Relaxed crystal structures

Hf7IrPd16Sn8 (Fm-3m), relaxed in r2SCAN:
{"group": "Fm-3m", "cell": {"a": 13.067}, "sites": [["Hf", "4a", 0, 0, 0], ["Hf", "24d", 0, 0.25, 0.25], ["Ir", "4b", 0.5, 0.5, 0.5], ["Pd", "32f", 0.1225, 0.1225, 0.1225], ["Pd", "32f", 0.3687, 0.3687, 0.3687], ["Sn", "8c", 0.25, 0.25, 0.25], ["Sn", "24e", 0.2597, 0, 0]]}

Hf7Pd16AgSn8 (Fm-3m), relaxed in r2SCAN:
{"group": "Fm-3m", "cell": {"a": 13.101}, "sites": [["Hf", "4a", 0, 0, 0], ["Hf", "24d", 0, 0.25, 0.25], ["Pd", "32f", 0.124, 0.124, 0.124], ["Pd", "32f", 0.3699, 0.3699, 0.3699], ["Ag", "4b", 0.5, 0.5, 0.5], ["Sn", "8c", 0.25, 0.25, 0.25], ["Sn", "24e", 0.2521, 0, 0]]}

YHf7Pd16Sn8 (Fm-3m), relaxed in r2SCAN:
{"group": "Fm-3m", "cell": {"a": 13.166}, "sites": [["Y", "4a", 0, 0, 0], ["Hf", "4b", 0.5, 0.5, 0.5], ["Hf", "24d", 0, 0.25, 0.25], ["Pd", "32f", 0.131, 0.131, 0.131], ["Pd", "32f", 0.3765, 0.3765, 0.3765], ["Sn", "8c", 0.25, 0.25, 0.25], ["Sn", "24e", 0.2491, 0, 0]]}

Hf7Pd16CuSn8 (Fm-3m), relaxed in r2SCAN:
{"group": "Fm-3m", "cell": {"a": 13.064}, "sites": [["Hf", "4a", 0, 0, 0], ["Hf", "24d", 0, 0.25, 0.25], ["Pd", "32f", 0.1241, 0.1241, 0.1241], ["Pd", "32f", 0.3724, 0.3724, 0.3724], ["Cu", "4b", 0.5, 0.5, 0.5], ["Sn", "8c", 0.25, 0.25, 0.25], ["Sn", "24e", 0.2528, 0, 0]]}

Hf7RhPd16Sn8 (Fm-3m), relaxed in r2SCAN:
{"group": "Fm-3m", "cell": {"a": 13.071}, "sites": [["Hf", "4a", 0, 0, 0], ["Hf", "24d", 0, 0.25, 0.25], ["Rh", "4b", 0.5, 0.5, 0.5], ["Pd", "32f", 0.1226, 0.1226, 0.1226], ["Pd", "32f", 0.3684, 0.3684, 0.3684], ["Sn", "8c", 0.25, 0.25, 0.25], ["Sn", "24e", 0.2596, 0, 0]]}

Hf7Pd16PtSn8 (Fm-3m), relaxed in r2SCAN:
{"group": "Fm-3m", "cell": {"a": 13.076}, "sites": [["Hf", "4a", 0, 0, 0], ["Hf", "24d", 0, 0.25, 0.25], ["Pd", "32f", 0.1233, 0.1233, 0.1233], ["Pd", "32f", 0.3695, 0.3695, 0.3695], ["Pt", "4b", 0.5, 0.5, 0.5], ["Sn", "8c", 0.25, 0.25, 0.25], ["Sn", "24e", 0.2559, 0, 0]]}

Hf7RuPd16Sn8 (Fm-3m), relaxed in r2SCAN:
{"group": "Fm-3m", "cell": {"a": 13.08}, "sites": [["Hf", "4a", 0, 0, 0], ["Hf", "24d", 0, 0.25, 0.25], ["Ru", "4b", 0.5, 0.5, 0.5], ["Pd", "32f", 0.1224, 0.1224, 0.1224], ["Pd", "32f", 0.3693, 0.3693, 0.3693], ["Sn", "8c", 0.25, 0.25, 0.25], ["Sn", "24e", 0.2575, 0, 0]]}
